Relaxed structures from a DFT study of these cases:
- Ir on Ni's site in NiSi (Pnma)
- Ir on Si's site in NiSi (Pnma)

They can include metastable forms and reference structures, such as a clean host or a free molecule. Learned potentials proposed many of the starting structures, and made any amorphous part.

A periodic cell (IrNi95Si96), relaxed in r2SCAN:
192
Lattice="-10.2237 10.0283 0 10.2237 10.0283 0 0 -10.0283 -11.1466" pbc="T T T"
Si 0.907 -5.852 -10.681
Si -4.2 -2.507 -10.684
Si 0.91 -2.507 -10.675
Si -9.31 0.834 -10.682
Si -4.196 0.836 -10.682
Si 0.907 0.838 -10.681
Si 6.031 0.838 -10.681
Si -4.192 4.176 -10.681
Si 0.913 4.181 -10.682
Si 6.028 4.178 -10.682
Si 0.917 7.521 -10.68
Si 6.041 -2.507 -10.611
Ni -2.597 -4.176 -10.093
Ni 2.508 -4.189 -10.08
Ni -7.705 -0.836 -10.093
Ni -2.597 -0.838 -10.093
Ni 2.508 -0.825 -10.08
Ni 7.63 -0.832 -10.081
Ni -7.711 2.506 -10.092
Ni -2.595 2.508 -10.093
Ni 2.513 2.508 -10.092
Ni 7.629 2.507 -10.093
Ni -2.594 5.846 -10.081
Ni 2.519 5.85 -10.093
Ni -0.041 -7.524 -9.413
Ni -0.041 -4.179 -9.411
Ni -5.151 -0.835 -9.416
Ni -0.041 -0.835 -9.411
Ni 5.072 -0.815 -9.383
Ni -5.15 2.506 -9.411
Ni -0.041 2.51 -9.413
Ni 5.073 2.508 -9.411
Ni -5.152 5.829 -9.383
Ni -0.038 5.85 -9.411
Ni 5.073 5.85 -9.416
Ni -0.038 9.193 -9.411
Si -1.641 -5.849 -8.826
Si -1.641 -2.507 -8.822
Si 3.477 -2.507 -8.833
Si -6.756 0.836 -8.825
Si -1.641 0.835 -8.826
Si 3.464 0.847 -8.809
Si 8.582 0.838 -8.819
Si -6.76 4.167 -8.809
Si -1.641 4.176 -8.819
Si 3.468 4.178 -8.825
Si -1.639 7.521 -8.821
Si 3.469 7.521 -8.824
Si 1.642 -4.182 -7.891
Si -3.472 -0.837 -7.896
Si 1.642 -0.832 -7.891
Si -8.586 2.506 -7.894
Si -3.467 2.505 -7.897
Si 1.638 2.509 -7.894
Si 6.757 2.509 -7.897
Si -3.466 5.842 -7.882
Si 1.641 5.85 -7.896
Si 6.751 5.851 -7.896
Si -3.466 9.201 -7.882
Si 1.641 9.192 -7.896
Ni 0.04 -5.85 -7.307
Ni 0.043 -2.507 -7.31
Ni -5.072 0.839 -7.315
Ni 0.04 0.836 -7.307
Ni 5.152 0.844 -7.301
Ni -5.071 4.171 -7.301
Ni 0.039 4.179 -7.307
Ni 5.151 4.175 -7.315
Ni -5.074 7.521 -7.302
Ni 0.038 7.521 -7.306
Ni 5.149 7.521 -7.312
Ni 0.039 10.863 -7.307
Ni -2.516 -2.507 -6.629
Ni 2.599 -2.507 -6.631
Ni -2.513 0.833 -6.631
Ni 2.595 0.841 -6.62
Ni -7.628 4.173 -6.62
Ni -2.514 4.171 -6.621
Ni 2.593 4.179 -6.628
Ni 7.711 4.181 -6.631
Ni -2.519 7.521 -6.626
Ni 2.592 7.521 -6.628
Ni -2.514 10.872 -6.621
Ni 2.593 10.864 -6.628
Si -0.906 -4.177 -6.042
Si -0.906 -0.838 -6.042
Si 4.198 -0.834 -6.038
Si -6.026 2.503 -6.035
Si -0.912 2.505 -6.038
Si 4.197 2.511 -6.035
Si -6.025 5.848 -6.038
Si -0.919 5.849 -6.04
Si 4.196 5.845 -6.043
Si -0.919 9.194 -6.04
Si 4.196 9.197 -6.043
Si -0.912 12.537 -6.038
Si 0.921 -2.507 -5.113
Si -4.192 0.843 -5.122
Si 0.916 0.838 -5.11
Si -4.197 4.176 -5.109
Si 0.908 4.174 -5.114
Si 6.032 4.172 -5.122
Si -4.2 7.521 -5.107
Si 0.907 7.521 -5.112
Si 6.024 7.521 -5.114
Si -4.197 10.867 -5.109
Si 0.908 10.868 -5.114
Si 0.916 14.204 -5.11
Ni -2.584 -0.838 -4.531
Ni 2.521 -0.834 -4.519
Ni -2.593 2.506 -4.521
Ni 2.516 2.509 -4.519
Ni -7.703 5.848 -4.519
Ni 2.503 5.836 -4.531
Ni -2.598 5.85 -4.519
Ni 7.64 5.852 -4.531
Ni -2.598 9.192 -4.519
Ni 2.503 9.207 -4.531
Ni -2.593 12.537 -4.521
Ni 2.516 12.533 -4.519
Ni 5.075 5.819 -3.873
Ni 5.075 9.223 -3.873
Ni -0.029 -0.834 -3.845
Ni -5.148 2.506 -3.843
Ni -0.04 2.507 -3.841
Ni 5.075 2.508 -3.843
Ni -5.151 5.846 -3.839
Ni -0.048 5.846 -3.844
Ni -5.151 9.196 -3.839
Ni -0.048 9.196 -3.844
Ni -0.04 12.535 -3.841
Ni -0.029 15.877 -3.845
Si -1.632 0.836 -3.257
Si 3.471 0.839 -3.251
Si -6.752 4.175 -3.251
Si -1.644 4.178 -3.251
Si -6.752 7.521 -3.251
Si 3.417 7.521 -3.3
Si 8.601 7.521 -3.261
Si -1.644 10.864 -3.251
Si -1.632 14.206 -3.257
Si 3.467 4.178 -3.248
Si -1.642 7.521 -3.25
Si 3.467 10.865 -3.248
Si 6.783 5.833 -2.352
Si 6.783 9.209 -2.352
Si -3.462 2.509 -2.326
Si 1.641 2.505 -2.325
Si 1.627 5.839 -2.326
Si -3.472 5.85 -2.322
Si -8.581 9.191 -2.322
Si -3.472 9.192 -2.322
Si 1.627 9.203 -2.326
Si -3.462 12.533 -2.326
Si 1.641 12.537 -2.325
Si 1.643 15.88 -2.322
Ni 0.042 0.836 -1.733
Ni 5.155 4.148 -1.737
Ni -5.072 4.171 -1.733
Ni 0.033 4.173 -1.733
Ni -5.073 7.521 -1.733
Ni 0.039 7.521 -1.733
Ir 5.133 7.521 -1.717
Ni -5.072 10.871 -1.733
Ni 0.033 10.869 -1.733
Ni 5.155 10.894 -1.737
Ni 0.042 14.207 -1.733
Ni 0.04 17.55 -1.732
Ni -2.517 4.181 -1.053
Ni 2.588 4.175 -1.051
Ni -7.626 7.521 -1.053
Ni -2.518 7.521 -1.053
Ni 2.55 7.521 -1.055
Ni -7.63 10.862 -1.053
Ni -2.517 10.861 -1.053
Ni 2.588 10.868 -1.051
Ni 7.711 10.861 -1.055
Ni -2.513 14.21 -1.055
Ni 2.593 14.209 -1.053
Ni 7.741 7.521 -1.044
Si -0.917 2.504 -0.463
Si -6.025 5.847 -0.466
Si -0.915 5.849 -0.462
Si -6.025 9.196 -0.466
Si -0.915 9.193 -0.462
Si 9.31 9.194 -0.459
Si -6.03 12.53 -0.457
Si -0.917 12.539 -0.463
Si 4.194 12.54 -0.457
Si -0.914 15.877 -0.459
Si 4.188 5.787 -0.418
Si 4.188 9.255 -0.418

A periodic cell (IrNi96Si95), relaxed in r2SCAN:
192
Lattice="-10.2237 10.0283 0 10.2237 10.0283 0 0 -10.0283 -11.1466" pbc="T T T"
Si 0.904 -5.854 -10.664
Si -4.191 -2.507 -10.675
Si 0.948 -2.507 -10.706
Si 6.023 -2.507 -10.736
Si -9.315 0.816 -10.674
Si -4.184 0.832 -10.675
Si 0.904 0.84 -10.664
Si 6.017 0.856 -10.676
Si -4.206 4.158 -10.676
Si 0.909 4.198 -10.674
Si 6.04 4.182 -10.675
Si 0.896 7.521 -10.718
Ni -2.583 -4.167 -10.091
Ni 2.531 -4.186 -10.112
Ni -7.709 -0.856 -10.092
Ni -2.583 -0.847 -10.091
Ni 2.531 -0.828 -10.112
Ni 7.617 -0.837 -10.102
Ni -7.719 2.484 -10.074
Ni -2.592 2.507 -10.091
Ni 2.504 2.53 -10.074
Ni 7.632 2.507 -10.091
Ni -2.606 5.851 -10.102
Ni 2.514 5.871 -10.092
Ni -0.035 -7.535 -9.408
Ni -0.032 -4.161 -9.418
Ni -0.032 -0.853 -9.418
Ni -5.14 -0.829 -9.413
Ni 5.074 -0.847 -9.446
Ni -5.157 2.486 -9.394
Ni -0.035 2.521 -9.408
Ni 5.067 2.528 -9.394
Ni 5.084 5.843 -9.413
Ni -5.15 5.861 -9.446
Ni -0.045 5.868 -9.417
Ni -0.045 9.175 -9.417
Si -1.631 -5.848 -8.836
Si -1.65 -2.507 -8.788
Si 3.473 -2.507 -8.843
Si -6.757 0.811 -8.806
Si -1.631 0.833 -8.836
Si 3.476 0.841 -8.836
Si 8.579 0.829 -8.829
Si -6.748 4.173 -8.836
Si -1.645 4.185 -8.829
Si 3.466 4.203 -8.806
Si -1.653 7.521 -8.826
Si 3.483 7.521 -8.808
Si 1.653 -4.177 -7.913
Si -3.464 -0.853 -7.877
Si 1.653 -0.837 -7.913
Si -8.575 2.486 -7.88
Si -3.473 2.503 -7.899
Si 1.648 2.528 -7.88
Si 6.751 2.511 -7.899
Si -3.478 5.852 -7.909
Si 1.64 5.868 -7.893
Si 6.76 5.868 -7.877
Si -3.478 9.191 -7.909
Si 1.64 9.175 -7.893
Ni 0.053 -5.854 -7.322
Ni 0.058 -2.507 -7.313
Ni -5.071 0.805 -7.296
Ni 0.053 0.84 -7.322
Ni 5.149 0.833 -7.312
Ni -5.075 4.181 -7.312
Ni 0.037 4.194 -7.313
Ni 5.153 4.209 -7.296
Ni -5.072 7.521 -7.315
Ni 0.032 7.521 -7.302
Ni 5.153 7.521 -7.344
Ni 0.037 10.849 -7.313
Ni -2.494 0.852 -6.654
Ni 7.73 4.162 -6.654
Ni -2.53 -2.507 -6.597
Ni 2.608 -2.507 -6.639
Ni 2.598 0.828 -6.638
Ni -7.625 4.186 -6.638
Ni -2.524 4.181 -6.633
Ni 2.611 4.209 -6.62
Ni -2.52 7.521 -6.629
Ni 2.606 7.521 -6.611
Ni 2.611 10.834 -6.62
Ni -2.524 10.861 -6.633
Si -0.906 -4.177 -6.057
Si -0.906 -0.837 -6.057
Si -6.04 2.5 -6.055
Si 4.184 2.514 -6.055
Si 4.203 -0.835 -6.04
Si -0.9 2.517 -6.048
Si -6.021 5.85 -6.04
Si -0.916 5.854 -6.033
Si -0.916 9.189 -6.033
Si -0.9 12.526 -6.048
Si 4.306 5.939 -5.924
Si 4.306 9.103 -5.924
Si -4.168 0.864 -5.151
Si 6.056 4.15 -5.151
Si 0.926 -2.507 -5.122
Si 0.905 0.821 -5.124
Si -4.202 4.163 -5.109
Si 0.91 4.168 -5.121
Si -4.195 7.521 -5.111
Si 0.936 7.521 -5.095
Si -4.202 10.88 -5.109
Si 0.91 10.874 -5.121
Si 0.905 14.221 -5.124
Ir 5.807 7.521 -4.734
Ni 2.522 -0.833 -4.524
Ni -2.541 -0.714 -4.542
Ni -2.58 2.52 -4.524
Ni 2.499 2.462 -4.532
Ni 7.683 5.728 -4.542
Ni -7.702 5.848 -4.524
Ni -2.595 5.843 -4.518
Ni 2.494 5.795 -4.519
Ni -2.595 9.199 -4.518
Ni 2.494 9.247 -4.519
Ni -2.58 12.522 -4.524
Ni 2.499 12.58 -4.532
Ni -0.031 -0.848 -3.855
Ni -0.031 15.891 -3.855
Ni -5.148 2.477 -3.844
Ni -0.043 2.499 -3.844
Ni 5.075 2.537 -3.844
Ni -5.147 5.846 -3.843
Ni -0.04 5.848 -3.839
Ni -5.147 9.196 -3.843
Ni -0.04 9.195 -3.839
Ni -0.043 12.543 -3.844
Ni 4.957 5.471 -3.707
Ni 4.957 9.571 -3.707
Si 3.59 7.521 -3.464
Si 8.48 7.521 -3.372
Si -6.746 7.521 -3.252
Si -1.637 7.521 -3.252
Si 3.478 0.831 -3.244
Si -1.626 0.854 -3.234
Si 3.362 4.065 -3.184
Si -6.746 4.183 -3.244
Si -1.63 4.182 -3.244
Si -1.63 10.86 -3.244
Si 3.362 10.977 -3.184
Si -1.626 14.188 -3.234
Si 6.74 5.816 -2.392
Si 6.74 9.227 -2.392
Si -3.455 2.516 -2.318
Si 1.613 2.472 -2.302
Si -3.469 5.849 -2.321
Si 1.666 5.856 -2.337
Si -8.595 9.171 -2.333
Si -3.469 9.193 -2.321
Si 1.666 9.186 -2.337
Si -3.455 12.526 -2.318
Si 1.613 12.57 -2.302
Si 1.628 15.9 -2.333
Ni 5.172 7.521 -1.834
Ni -0.015 17.55 -1.776
Ni 0.038 0.818 -1.724
Ni 5.134 4.085 -1.674
Ni -5.072 4.176 -1.728
Ni 0.041 4.178 -1.723
Ni -5.067 7.521 -1.729
Ni 0.062 7.521 -1.746
Ni -5.072 10.867 -1.728
Ni 0.041 10.865 -1.723
Ni 5.134 10.957 -1.674
Ni 0.038 14.224 -1.724
Ni -7.626 7.521 -1.059
Ni -2.511 7.521 -1.055
Ni 2.623 7.521 -1.092
Ni 7.684 7.521 -1.11
Ni -2.51 4.188 -1.05
Ni 2.574 4.157 -1.028
Ni -7.637 10.83 -1.047
Ni -2.51 10.854 -1.05
Ni 2.574 10.886 -1.028
Ni 7.708 10.863 -1.047
Ni -2.516 14.208 -1.047
Ni 2.587 14.241 -1.047
Si -0.915 2.502 -0.459
Si 4.204 5.843 -0.517
Si -6.017 5.854 -0.454
Si -0.902 5.859 -0.464
Si -6.017 9.189 -0.454
Si -0.902 9.183 -0.464
Si 4.204 9.2 -0.517
Si 9.289 9.176 -0.473
Si -0.915 12.541 -0.459
Si -0.935 15.895 -0.473
Si -6.045 12.494 -0.425
Si 4.178 12.577 -0.425
